Relaxed structures from a DFT study of an O vacancy near the interface of amorphous Al2O3 on amorphous In3GaZn2O8

They can include metastable forms and reference structures, such as a clean host or a free molecule. Learned potentials proposed many of the starting structures, and made any amorphous part.

A periodic cell (Al52Ga10In30O157Zn20, charge +1, net moment 1 μB), relaxed in r2SCAN:
269
Lattice="11 0 0 0 11 0 0 0 26.1985" pbc="T T T"
O 0.434 10.178 0.175
O 7.365 9.257 0.376
In 8.247 3.338 0.494
In 2.569 3.717 0.623
Zn 3.473 0.369 0.769
Zn 6.772 0.032 0.878
Ga 5.681 5.11 0.856
O 9.299 5.079 0.852
O 5.978 3.117 1.094
In 3.345 7.452 1.116
O 1.236 7.707 1.128
In 9.254 9.013 1.23
O 3.86 5.226 1.361
In 0.119 5.954 1.465
Zn 0.029 2.424 1.643
O 3.221 9.692 1.719
O 9.175 2.164 1.846
O 3.265 2.052 1.916
Zn 1.285 9.773 1.978
O 1.031 3.988 2.239
O 6.51 5.836 2.384
O 9.444 7.355 2.431
O 5.749 0.085 2.475
O 0.833 0.804 2.582
Zn 8.421 5.64 2.574
O 8.778 10.502 2.589
In 5.304 2.104 2.807
O 3.945 7.285 3.1
Zn 4.169 5.23 3.387
Ga 10.269 0.096 3.523
Ga 2.309 1.557 3.499
O 0.606 6.51 3.613
O 0.175 9.429 3.609
In 4.265 9.5 3.562
Zn 8.847 2.735 3.652
O 7.132 1.937 3.947
O 9.419 4.544 3.96
O 4.788 3.586 4.13
Ga 10.193 7.679 4.15
O 6.15 8.915 4.143
In 7.231 10.7 4.231
O 3.533 0.406 4.282
In 0.657 4.441 4.315
Zn 2.341 7.128 4.327
O 10.04 1.496 4.641
In 6.448 6.912 4.565
O 2.687 5.288 4.783
O 1.754 2.613 4.894
O 8.542 7.16 5.045
O 2.946 8.742 5.201
Zn 1.161 9.497 5.363
In 6.288 2.89 5.633
O 6.851 5.018 5.614
O 8.834 10.175 5.603
O 10.861 8.093 5.901
O 6.297 0.494 6.015
Zn 4.267 0.523 6.078
In 8.955 5.013 6.056
O 5.142 6.945 6.238
In 3.093 3.972 6.26
O 0.109 4.867 6.284
In 9.168 1.045 6.52
Zn 1.172 1.611 6.54
O 4.468 2.421 6.576
O 8.116 2.969 6.734
In 8.892 8.425 6.891
O 1.144 10.672 6.851
Zn 0.388 6.576 7.096
In 3.887 8.265 7.139
Zn 5.866 5.507 7.292
O 10.606 2.039 7.523
O 4.271 10.313 7.63
O 9.372 6.425 7.665
O 2.104 2.863 7.761
O 1.792 7.768 7.878
O 7.153 8.745 8.006
In 6.418 10.762 8.029
O 4.164 4.748 8.061
Ga 0.927 9.48 8.215
O 8.349 0.567 8.417
In 3.991 2.55 8.692
O 10.172 9.143 8.787
O 5.937 1.727 8.904
In 7.772 2.791 8.854
O 6.818 4.843 8.886
In 0.354 3.042 9.127
Zn 8.625 5.614 9.26
O 4.373 8.031 9.255
O 9.419 3.869 9.744
Zn 2.273 7.506 9.832
O 1.795 9.666 9.845
In 6.557 8.168 9.939
In 3.93 10.119 9.875
O 3.234 1.098 9.999
In 4.809 5.227 10.037
In 9.23 0.088 10.227
O 6.057 10.221 10.226
Ga 10.156 8.055 10.346
O 10.819 1.367 10.412
O 1.792 3.759 10.42
O 8.502 7.201 10.434
Zn 1.463 0.45 10.655
O 4.614 3.267 10.706
O 0.53 6.915 10.651
Zn 5.937 1.671 10.92
O 7.929 1.701 10.906
O 3.194 6.308 11.069
O 6.022 6.473 11.175
Ga 2.98 2.755 11.549
O 9.856 9.512 11.539
In 9.234 2.968 11.877
In 1.411 5.318 11.882
O 3.73 9.514 11.998
Zn 7.874 6.378 12.163
O 2.091 1.293 12.311
In 4.49 7.461 12.301
O 10.796 4.063 12.511
O 5.291 1.218 12.678
O 7.974 4.542 12.704
O 6.255 8.566 12.674
Zn 5.535 10.339 12.709
O 2.879 4.072 12.844
O 10.008 1.405 13.312
Ga 9.927 8.938 13.308
O 8.705 7.541 13.533
Ga 0.832 1.435 13.593
In 2.457 9.452 13.627
O 0.623 8.36 13.763
O 3.397 7.523 14.008
O 0.952 5.641 14.109
Ga 5.877 1.975 14.214
Al 10.975 4.217 14.24
O 5.616 3.833 14.274
Al 7.4 4.171 14.311
Zn 3.791 4.446 14.381
O 7.68 2.399 14.51
In 7.142 8.542 14.568
O 1.316 10.937 14.555
O 6.351 10.484 14.661
O 0.954 2.854 14.751
O 9.389 9.907 14.825
Al 0.762 7.089 14.995
In 9.157 1.067 15.219
O 9.568 4.421 15.329
O 7.297 5.614 15.43
O 3.087 9.39 15.719
Al 3.646 7.636 15.839
O 4.043 5.764 15.895
O 10.218 7.246 15.906
O 5.63 7.668 15.929
O 5.241 1.549 15.957
Al 8.968 5.982 16.047
Al 1.83 10.525 16.23
Al 6.154 0.053 16.294
O 3.017 3.52 16.285
O 1.938 6.914 16.272
Al 9.761 8.954 16.312
Al 5.748 5.842 16.408
Al 1.253 2.631 16.504
O 8.079 8.425 16.627
O 10.421 2.03 16.717
Al 2.393 5.201 16.696
O 7.839 0.372 16.805
O 2.083 1.13 16.868
O 0.296 9.725 16.907
Al 4.536 2.859 16.953
O 0.697 4.319 17.051
Al 9.791 3.628 17.251
O 5.705 4.178 17.257
O 5.508 9.848 17.41
Al 6.525 8.263 17.478
O 8.902 5.218 17.671
O 8.041 2.912 17.762
O 3.883 7.742 17.886
O 6.593 6.409 17.981
Al 7.245 4.457 18.12
O 2.6 10.261 18.223
Al 7.924 1.266 18.318
Al 4.082 9.4 18.334
O 4.184 2.029 18.46
O 2.581 5.303 18.459
Al 0.835 9.623 18.626
Al 2.532 1.128 18.686
O 1.45 2.579 18.802
Al 2.702 6.969 18.947
Al 1.111 4.381 19.04
O 10.212 3.511 19.117
O 6.466 0.677 19.18
O 1.331 8.027 19.159
O 6.807 8.564 19.237
O 10.14 9.114 19.229
O 9.324 0.921 19.361
O 0.069 5.788 19.417
O 0.798 0.209 19.522
Al 10.888 1.879 19.487
Al 7.2 6.838 19.686
Al 9.432 5.08 19.791
O 7.47 4.751 19.878
Al 10.664 7.466 19.878
Al 5.044 1.605 19.952
O 8.918 6.84 20.008
O 4.498 9.405 20.148
Al 6.354 10.027 20.231
Al 9.473 10.377 20.224
O 3.277 0.929 20.435
O 3.376 6.834 20.587
O 1.866 4.326 20.92
O 5.939 6.439 20.911
O 5.848 2.906 20.997
O 7.949 10.254 21.027
O 0.45 1.896 21.259
Al 4.792 7.775 21.324
Al 1.016 0.171 21.369
O 5.523 0.414 21.382
Al 6.195 4.71 21.362
O 9.826 4.645 21.52
Al 3.791 10.556 21.462
O 0.13 7.444 21.598
O 2.139 9.758 21.63
Al 2.914 5.537 21.694
O 10.457 10.413 21.669
O 6.102 8.85 21.923
Al 1.324 3.133 22.088
Al 6.45 1.716 22.239
O 4.396 4.753 22.38
Al 10.986 5.783 22.48
Al 1.661 8.085 22.451
Al 7.507 9.574 22.575
O 8.2 2.061 22.651
Al 8.878 3.721 22.663
O 7.35 4.699 22.764
O 1.766 6.239 22.849
O 3.707 7.928 22.804
O 2.737 2.506 23.032
O 0.407 3.987 23.306
O 3.889 10.932 23.305
O 8.94 9.033 23.398
Al 10.493 10.071 23.37
O 0.987 0.389 23.466
Al 4.17 3.439 23.533
O 6.981 0.034 23.555
O 5.564 2.313 23.674
O 9.719 6.11 23.735
Al 2.587 0.948 23.891
O 0.616 8.744 23.858
Al 8.305 1.121 24.211
Al 5.342 10.829 24.301
Al 7.902 5.332 24.384
Al 9.296 7.64 24.385
O 9.776 0.271 24.54
O 9.093 3.827 24.508
Al 4.102 7.994 24.495
O 5.464 9.126 24.652
O 7.634 7.069 24.798
Al 10.895 3.944 24.984
O 4.101 3.461 25.305
Al 0.43 0.697 25.368
O 2.694 8.308 25.401
O 2.257 1.017 25.586
O 7.439 1.687 25.626
Al 5.678 2.487 25.578
O 6.749 4.602 25.554
Al 6.49 8.079 25.659
Al 0.907 8.533 25.672
O 5.118 0.705 25.824
O 0.016 2.368 25.822
O 1.034 4.924 25.918
O 5.047 7.042 25.89
O 10.146 7.96 25.855

A periodic cell (Al52Ga10In30O157Zn20), relaxed in r2SCAN:
269
Lattice="11 0 0 0 11 0 0 0 26.1985" pbc="T T T"
O 7.581 9.409 0.185
O 5.451 7.192 0.296
O 0.295 10.115 0.279
In 8.23 3.393 0.517
In 2.65 3.83 0.636
Zn 3.486 0.408 0.795
O 9.391 5.057 0.911
Ga 5.813 5.395 0.931
O 6.046 3.184 1.132
In 3.505 7.569 1.061
O 1.362 7.716 1.057
In 9.404 9.02 1.143
Zn 7.057 10.88 1.279
O 3.947 5.292 1.354
In 0.193 6.01 1.449
Zn 0.015 2.61 1.703
O 3.235 9.737 1.743
O 9.181 2.166 1.846
O 3.276 2.098 1.894
Zn 1.332 9.697 2.033
O 1.109 4.092 2.244
O 9.5 7.402 2.399
O 0.823 0.878 2.497
O 8.73 10.499 2.522
O 5.713 0.107 2.553
Zn 8.526 5.657 2.63
O 6.607 5.762 2.604
In 5.329 2.161 2.803
O 3.944 7.328 3.111
Ga 10.257 0.173 3.393
Zn 4.179 5.263 3.389
Ga 2.3 1.585 3.475
O 0.622 6.572 3.614
O 0.147 9.496 3.596
In 4.271 9.514 3.607
Zn 8.839 2.744 3.675
O 7.136 1.935 3.974
O 9.479 4.525 3.996
O 6.171 8.915 4.147
O 4.775 3.607 4.155
Ga 10.199 7.724 4.158
O 3.455 0.401 4.309
In 0.688 4.502 4.335
Zn 2.362 7.169 4.327
In 7.215 10.702 4.345
O 10.019 1.463 4.624
In 6.471 6.899 4.566
O 2.702 5.33 4.797
O 1.745 2.644 4.873
O 8.573 7.153 5.037
O 2.942 8.771 5.241
Zn 1.159 9.55 5.361
In 6.289 2.905 5.655
O 6.878 5.018 5.664
O 8.794 10.159 5.674
O 10.871 8.133 5.91
Zn 4.224 0.535 6.096
O 6.249 0.507 6.056
In 8.981 4.999 6.085
In 3.113 3.997 6.257
O 0.138 4.892 6.314
O 5.176 6.972 6.26
In 9.204 1.03 6.537
Zn 1.195 1.635 6.522
O 4.464 2.431 6.586
O 8.133 2.95 6.74
In 8.886 8.412 6.92
O 1.125 10.699 6.872
Zn 0.405 6.607 7.098
In 3.897 8.271 7.163
Zn 5.884 5.529 7.314
O 10.624 2.069 7.502
O 9.381 6.434 7.683
O 4.259 10.328 7.667
O 2.114 2.884 7.758
O 1.798 7.782 7.905
O 4.177 4.76 8.072
O 7.157 8.762 8.061
In 6.416 10.774 8.057
Ga 0.926 9.488 8.223
O 8.355 0.582 8.434
In 3.994 2.564 8.695
O 10.173 9.146 8.813
O 5.936 1.734 8.918
In 7.782 2.791 8.857
O 6.831 4.838 8.909
In 0.362 3.06 9.11
Zn 8.627 5.622 9.274
O 4.371 8.043 9.297
O 9.434 3.878 9.751
Zn 2.291 7.5 9.847
O 1.784 9.687 9.86
In 3.912 10.142 9.884
O 3.208 1.133 10.025
In 4.832 5.225 10.043
In 6.563 8.185 9.989
In 9.218 0.079 10.249
O 6.04 10.244 10.285
O 10.787 1.399 10.429
O 1.786 3.741 10.433
Ga 10.174 8.051 10.364
O 8.519 7.197 10.465
Zn 1.422 0.455 10.656
O 4.619 3.273 10.72
O 0.554 6.919 10.688
Zn 5.949 1.711 10.935
O 7.929 1.708 10.925
O 3.206 6.285 11.087
O 6.037 6.458 11.204
Ga 2.981 2.707 11.531
O 9.873 9.504 11.569
In 9.275 2.967 11.854
In 1.43 5.294 11.887
O 3.731 9.504 12
Zn 7.888 6.345 12.169
O 2.075 1.256 12.323
In 4.497 7.458 12.296
O 10.788 4.107 12.547
Zn 5.56 10.345 12.627
O 5.271 1.22 12.678
O 7.977 4.509 12.71
O 6.272 8.567 12.654
O 2.856 4.009 12.85
O 10.001 1.406 13.324
Ga 9.93 8.904 13.321
Ga 0.825 1.41 13.604
O 8.706 7.506 13.565
In 2.45 9.433 13.609
O 0.625 8.315 13.774
O 3.397 7.515 14.003
Ga 5.865 1.954 14.216
O 1.022 5.585 14.206
O 5.608 3.813 14.28
Al 7.394 4.142 14.309
Al 10.989 4.198 14.274
Zn 3.783 4.422 14.361
O 7.663 2.377 14.542
O 1.287 10.891 14.544
In 7.137 8.54 14.552
O 6.358 10.481 14.64
O 0.932 2.81 14.781
O 9.386 9.884 14.836
Al 0.77 7.067 15.02
In 9.152 1.049 15.223
O 9.559 4.405 15.342
O 7.284 5.584 15.431
O 3.105 9.383 15.718
Al 3.647 7.622 15.823
O 4.027 5.745 15.87
O 10.225 7.22 15.923
O 5.628 7.645 15.913
O 5.225 1.527 15.961
Al 8.948 5.981 16.039
Al 1.823 10.496 16.206
Al 6.148 0.034 16.271
O 3.001 3.502 16.287
O 1.946 6.933 16.301
Al 9.761 8.928 16.318
Al 5.73 5.815 16.39
Al 1.251 2.613 16.54
O 8.081 8.379 16.622
Al 2.37 5.191 16.661
O 7.822 0.351 16.806
O 2.088 1.095 16.84
O 10.407 2.01 16.752
Al 4.516 2.839 16.95
O 0.305 9.693 16.894
O 0.676 4.326 17.027
Al 9.772 3.63 17.221
O 5.679 4.161 17.256
O 5.522 9.825 17.391
Al 6.523 8.231 17.465
O 8.013 2.902 17.748
O 8.88 5.212 17.666
O 3.899 7.715 17.869
O 6.572 6.383 17.972
Al 7.223 4.446 18.108
O 2.605 10.235 18.225
Al 7.887 1.258 18.307
Al 4.085 9.378 18.282
O 2.57 5.283 18.429
O 4.166 2.008 18.46
Al 0.842 9.604 18.613
Al 2.507 1.103 18.658
O 1.435 2.575 18.71
Al 2.702 6.945 18.917
Al 1.101 4.37 19.011
O 10.195 3.511 19.08
O 1.328 8.002 19.149
O 6.441 0.658 19.199
O 6.802 8.534 19.228
O 10.13 9.1 19.187
O 9.293 0.906 19.324
O 0.787 0.227 19.441
Al 10.854 1.872 19.399
O 0.066 5.772 19.416
Al 7.188 6.805 19.675
Al 9.423 5.062 19.77
Al 10.643 7.452 19.843
O 7.452 4.729 19.871
Al 5.013 1.579 19.958
O 8.905 6.821 19.976
O 4.505 9.369 20.099
Al 6.338 9.994 20.222
Al 9.442 10.362 20.177
O 3.245 0.917 20.426
O 3.407 6.775 20.547
O 1.878 4.273 20.885
O 5.938 6.412 20.911
O 5.862 2.851 21.001
O 7.926 10.252 21.004
O 0.412 1.934 21.155
Al 0.992 0.21 21.301
Al 4.798 7.762 21.274
O 5.456 0.351 21.4
Al 6.182 4.678 21.362
Al 3.733 10.482 21.372
O 9.816 4.641 21.502
O 2.081 9.745 21.467
O 0.073 7.457 21.569
O 10.433 10.424 21.593
Al 2.921 5.482 21.651
O 6.121 8.815 21.921
Al 1.303 3.1 22.064
Al 6.491 1.633 22.202
O 4.397 4.673 22.344
Al 1.623 8.092 22.321
Al 10.977 5.783 22.444
O 8.218 2.084 22.622
O 3.618 8.13 22.628
Al 7.533 9.562 22.567
Al 8.866 3.75 22.669
O 1.769 6.26 22.749
O 7.318 4.69 22.778
O 2.727 2.449 23.024
O 1.022 0.398 23.185
O 0.434 3.998 23.291
Al 10.571 10.151 23.31
O 9.012 9.107 23.375
O 3.823 10.741 23.436
O 7.061 0.058 23.51
Al 4.183 3.347 23.505
O 5.472 2.064 23.633
O 9.687 6.144 23.663
O 0.706 8.816 23.807
Al 2.5 0.903 23.878
Al 3.85 8.954 24.115
Al 8.361 1.174 24.198
Al 5.448 0.092 24.34
Al 9.312 7.681 24.331
Al 7.902 5.407 24.366
O 9.873 0.351 24.528
O 9.123 3.879 24.492
O 7.621 7.179 24.691
O 5.467 9.291 24.693
Al 10.918 3.969 24.983
O 4.153 3.459 25.263
O 2.781 8.518 25.366
O 7.434 1.83 25.513
Al 0.331 0.712 25.626
O 2.136 0.827 25.557
O 6.825 4.754 25.628
Al 6.535 8.221 25.636
Al 0.968 8.531 25.628
Al 5.679 2.511 25.693
O 10.25 7.865 25.772
O 5.071 0.802 25.891
O 0.021 2.421 25.88
O 1.079 4.952 25.883

A periodic cell (Al52Ga10In30O157Zn20, charge +2), relaxed in r2SCAN:
269
Lattice="11 0 0 0 11 0 0 0 26.1985" pbc="T T T"
O 0.43 10.165 0.198
O 7.383 9.263 0.385
In 8.266 3.34 0.477
In 2.583 3.708 0.626
Zn 3.482 0.36 0.774
Zn 6.779 0.036 0.87
Ga 5.697 5.126 0.861
O 9.316 5.071 0.89
O 5.988 3.125 1.093
In 3.36 7.445 1.124
O 1.252 7.702 1.142
In 9.277 9.02 1.22
O 3.872 5.22 1.371
In 0.131 5.953 1.463
Zn 0.034 2.423 1.646
O 3.233 9.688 1.733
O 9.179 2.163 1.843
O 3.282 2.048 1.924
Zn 1.299 9.768 1.984
O 1.049 3.979 2.246
O 6.517 5.836 2.417
O 9.453 7.365 2.432
O 5.767 0.081 2.482
O 0.847 0.807 2.589
Zn 8.434 5.644 2.586
O 8.799 10.494 2.596
In 5.325 2.104 2.798
O 3.957 7.277 3.108
Zn 4.166 5.211 3.389
Ga 10.286 0.095 3.525
Ga 2.324 1.559 3.503
Zn 8.855 2.731 3.646
O 0.613 6.503 3.615
O 0.194 9.43 3.615
In 4.275 9.496 3.568
O 7.143 1.934 3.949
O 9.43 4.536 3.971
O 4.795 3.572 4.129
Ga 10.2 7.678 4.146
O 6.155 8.912 4.154
In 7.245 10.697 4.229
O 3.535 0.396 4.288
In 0.666 4.436 4.315
Zn 2.348 7.119 4.324
O 10.043 1.49 4.643
In 6.457 6.906 4.559
O 2.697 5.281 4.789
O 1.762 2.608 4.899
O 8.546 7.154 5.037
O 2.947 8.735 5.198
Zn 1.167 9.492 5.372
In 6.292 2.884 5.632
O 6.86 5.013 5.607
O 8.838 10.173 5.607
O 10.861 8.088 5.896
O 6.306 0.492 6.01
Zn 4.277 0.521 6.079
In 8.964 4.998 6.06
O 5.135 6.924 6.215
In 3.089 3.966 6.27
O 0.124 4.87 6.28
In 9.181 1.04 6.527
Zn 1.171 1.613 6.548
O 4.474 2.419 6.575
O 8.113 2.963 6.734
In 8.9 8.416 6.888
O 1.125 10.674 6.852
Zn 0.391 6.575 7.094
In 3.897 8.252 7.128
Zn 5.869 5.498 7.283
O 10.6 2.089 7.5
O 4.283 10.295 7.611
O 9.373 6.41 7.659
O 2.111 2.851 7.768
O 1.8 7.766 7.862
O 7.153 8.726 7.981
In 6.432 10.751 8.021
O 4.165 4.745 8.053
Ga 0.931 9.476 8.215
O 8.363 0.556 8.419
In 3.998 2.536 8.694
O 10.177 9.12 8.767
O 5.947 1.719 8.901
In 7.775 2.787 8.857
O 6.819 4.84 8.875
In 0.354 3.032 9.142
O 4.388 8.012 9.23
Zn 8.629 5.603 9.262
O 9.415 3.858 9.748
Zn 2.264 7.506 9.826
O 1.808 9.643 9.838
In 6.562 8.152 9.921
In 3.949 10.093 9.869
O 3.261 1.062 9.976
In 4.794 5.227 10.031
In 9.232 0.096 10.243
O 6.077 10.202 10.194
Ga 10.149 8.052 10.338
O 10.851 1.329 10.371
O 1.795 3.772 10.416
O 8.497 7.197 10.421
O 0.518 6.905 10.63
Zn 1.502 0.441 10.651
O 4.607 3.263 10.696
Zn 5.93 1.65 10.917
O 7.93 1.699 10.904
O 3.189 6.317 11.056
O 6.017 6.471 11.157
O 9.845 9.509 11.525
Ga 2.979 2.788 11.563
In 9.205 2.973 11.907
In 1.399 5.331 11.884
O 3.737 9.508 11.991
Zn 7.867 6.393 12.164
O 2.1 1.317 12.297
In 4.493 7.451 12.304
O 10.799 4.04 12.5
O 5.302 1.211 12.676
O 7.966 4.557 12.703
O 6.255 8.556 12.675
Zn 5.525 10.329 12.747
O 2.892 4.111 12.843
O 10.011 1.392 13.295
Ga 9.926 8.948 13.304
O 8.706 7.552 13.52
Ga 0.836 1.44 13.582
In 2.461 9.445 13.625
O 0.623 8.365 13.747
O 3.398 7.516 14.005
O 0.924 5.655 14.077
Ga 5.883 1.981 14.211
Al 10.969 4.218 14.231
O 5.623 3.836 14.272
Al 7.408 4.179 14.318
Zn 3.799 4.448 14.395
O 7.692 2.401 14.483
O 1.329 10.943 14.54
In 7.143 8.531 14.575
O 0.958 2.86 14.739
O 6.348 10.473 14.664
O 9.392 9.911 14.821
Al 0.757 7.093 14.985
In 9.16 1.068 15.216
O 9.558 4.422 15.313
O 7.298 5.626 15.429
O 3.087 9.387 15.711
Al 3.646 7.634 15.842
O 4.047 5.766 15.903
O 10.215 7.249 15.896
O 5.63 7.67 15.934
O 5.249 1.552 15.952
Al 8.971 5.981 16.049
Al 1.835 10.528 16.223
Al 6.154 0.051 16.295
O 3.023 3.522 16.28
O 1.935 6.906 16.256
Al 9.761 8.957 16.311
Al 5.752 5.846 16.417
Al 1.255 2.633 16.495
O 8.081 8.43 16.627
O 10.424 2.033 16.705
Al 2.395 5.201 16.702
O 7.839 0.376 16.801
O 2.086 1.133 16.861
O 0.301 9.724 16.897
Al 4.541 2.859 16.953
O 0.698 4.318 17.046
Al 9.794 3.624 17.257
O 5.712 4.178 17.257
O 5.51 9.849 17.415
Al 6.529 8.266 17.483
O 8.906 5.215 17.669
O 8.047 2.91 17.763
O 3.88 7.742 17.886
O 6.599 6.411 17.986
Al 7.25 4.455 18.124
O 2.605 10.261 18.216
Al 7.928 1.263 18.319
Al 4.085 9.399 18.34
O 4.189 2.026 18.46
O 2.582 5.303 18.462
Al 0.839 9.617 18.616
Al 2.536 1.128 18.679
O 1.454 2.577 18.803
Al 1.116 4.378 19.045
Al 2.707 6.967 18.956
O 10.217 3.508 19.119
O 6.471 0.677 19.187
O 1.335 8.026 19.161
O 6.812 8.565 19.243
O 10.144 9.112 19.227
O 9.329 0.919 19.36
O 0.074 5.784 19.427
O 0.802 0.205 19.51
Al 10.893 1.877 19.488
Al 7.206 6.839 19.691
Al 9.437 5.077 19.799
O 7.477 4.747 19.882
Al 10.669 7.465 19.881
Al 5.047 1.605 19.956
O 8.923 6.837 20.015
O 4.503 9.403 20.154
Al 6.361 10.029 20.235
Al 9.48 10.375 20.226
O 3.276 0.924 20.437
O 3.381 6.834 20.596
O 1.874 4.322 20.926
O 5.947 6.437 20.919
O 5.851 2.906 21.006
O 7.956 10.254 21.032
Al 1.032 0.162 21.343
O 0.465 1.885 21.262
Al 4.8 7.773 21.331
O 5.526 0.415 21.391
Al 6.206 4.71 21.366
O 9.831 4.638 21.527
Al 3.799 10.555 21.468
O 0.135 7.443 21.603
O 2.146 9.756 21.641
Al 2.921 5.534 21.702
O 10.473 10.414 21.668
O 6.107 8.849 21.936
Al 1.335 3.125 22.089
Al 6.455 1.717 22.244
O 4.401 4.75 22.393
Al 10.993 5.778 22.477
Al 1.666 8.079 22.454
Al 7.518 9.569 22.576
O 8.205 2.056 22.668
Al 8.885 3.714 22.674
O 7.359 4.695 22.775
O 3.715 7.921 22.814
O 1.769 6.235 22.856
O 2.741 2.496 23.044
O 0.416 3.977 23.308
O 3.891 10.926 23.317
O 8.957 9.038 23.398
Al 10.509 10.079 23.371
O 0.983 0.381 23.502
Al 4.174 3.432 23.538
O 6.986 0.021 23.567
O 5.571 2.307 23.688
O 9.727 6.107 23.739
Al 2.588 0.939 23.903
O 0.622 8.738 23.869
Al 8.305 1.105 24.219
Al 5.346 10.822 24.303
Al 7.92 5.348 24.381
Al 9.32 7.645 24.38
O 9.107 3.829 24.525
Al 4.112 7.986 24.501
O 9.776 0.26 24.561
O 5.465 9.122 24.674
O 7.653 7.084 24.798
Al 10.914 3.934 24.983
O 4.109 3.456 25.315
Al 0.433 0.688 25.377
O 2.707 8.292 25.418
O 2.265 1.009 25.605
O 7.442 1.679 25.637
Al 5.678 2.474 25.585
O 6.782 4.631 25.579
Al 6.509 8.083 25.666
Al 0.919 8.523 25.678
O 5.125 0.694 25.836
O 0.032 2.364 25.834
O 1.048 4.914 25.928
O 5.073 7.037 25.922
O 10.163 7.939 25.864
